Relaxed surfaces of Fe4Ni15Sn (P4/mmm)

Miller indices refer to the conventional cell with roughly a = 3.6 Å, c = 17.8 Å. A slab's termination, or an adsorbate's site, needn't be the most stable one. Unless it was free, the lattice is the bulk crystal's, which may come from another functional.

A (001) slab (4 Fe, 15 Ni and 1 Sn atoms, net moment 22.4 μB), relaxed in r2SCAN with the first 8 atoms held:
20
Lattice="3.5589 0 0 0 3.5589 0 0 0 30.0305" pbc="T T F"
Fe 0 0 12.306
Ni 1.779 1.779 12.309
Ni 1.779 0 14.041
Ni 0 1.779 14.041
Fe 0 0 15.775
Ni 1.779 1.779 15.772
Ni 1.779 0 17.503
Ni 0 1.779 17.503
Ni 1.779 0 7.197
Ni 0 1.779 7.197
Fe 0 0 8.811
Ni 1.779 1.779 8.854
Ni 1.779 0 10.585
Ni 0 1.779 10.585
Ni 1.779 1.779 19.232
Fe 0 0 19.251
Ni 1.779 0 20.933
Ni 0 1.779 20.933
Ni 1.779 1.779 22.674
Sn 0 0 23.073

A (001) slab (16 Fe, 60 Ni and 4 Sn atoms, net moment 90.1 μB), relaxed in r2SCAN:
80
Lattice="5.033 0 0 0 10.066 0 0 0 31.9795" pbc="T T F"
Sn 2.517 2.703 7.115
Sn 0 9.88 7.115
Ni 2.517 0.053 7.443
Ni 0 2.463 7.443
Ni 1.258 1.258 9.122
Ni 3.775 1.258 9.122
Ni 1.242 3.815 9.089
Ni 3.791 3.815 9.089
Ni 1.258 6.291 9.145
Ni 3.775 6.291 9.145
Ni 1.274 8.768 9.089
Ni 3.759 8.768 9.089
Ni 0 2.524 10.797
Fe 2.517 2.538 10.773
Fe 0 5.047 10.78
Ni 2.517 5.021 10.795
Fe 2.517 7.536 10.78
Ni 0 7.561 10.795
Fe 0 10.044 10.773
Ni 2.517 10.058 10.797
Ni 1.258 1.258 12.517
Ni 3.775 1.258 12.517
Ni 1.257 3.779 12.531
Ni 3.776 3.779 12.531
Ni 1.258 6.291 12.54
Ni 3.775 6.291 12.54
Ni 1.259 8.803 12.531
Ni 3.774 8.803 12.531
Fe 0 0.001 14.249
Fe 2.517 2.515 14.249
Ni 2.517 0.001 14.256
Ni 0 2.516 14.256
Fe 0 5.032 14.26
Ni 2.517 5.034 14.265
Ni 0 7.549 14.265
Fe 2.517 7.55 14.26
Ni 1.258 1.258 15.984
Ni 3.775 1.258 15.984
Ni 1.258 3.775 15.99
Ni 3.775 3.775 15.99
Ni 1.258 6.291 15.995
Ni 3.775 6.291 15.995
Ni 1.258 8.808 15.99
Ni 3.775 8.808 15.99
Fe 0 -0.001 17.719
Ni 2.517 0.001 17.715
Ni 0 2.516 17.715
Fe 2.517 2.517 17.719
Fe 0 5.034 17.731
Ni 2.517 5.034 17.723
Ni 0 7.549 17.723
Fe 2.517 7.548 17.731
Ni 1.258 1.258 19.439
Ni 3.775 1.258 19.439
Ni 1.259 3.77 19.448
Ni 3.774 3.77 19.448
Ni 1.257 8.812 19.448
Ni 3.776 8.812 19.448
Ni 1.258 6.291 19.463
Ni 3.775 6.291 19.463
Fe 0 0.014 21.199
Ni 0 2.528 21.184
Fe 2.517 2.503 21.199
Fe 0 5.011 21.207
Ni 2.517 5.025 21.183
Ni 0 7.557 21.183
Fe 2.517 7.571 21.207
Ni 2.517 10.054 21.184
Ni 1.258 1.258 22.835
Ni 3.775 1.258 22.835
Ni 1.274 3.735 22.891
Ni 3.759 3.735 22.891
Ni 1.258 6.291 22.858
Ni 3.775 6.291 22.858
Ni 1.242 8.848 22.891
Ni 3.791 8.848 22.891
Ni 2.517 5.086 24.536
Ni 0 7.496 24.536
Sn 0 4.847 24.865
Sn 2.517 7.736 24.865
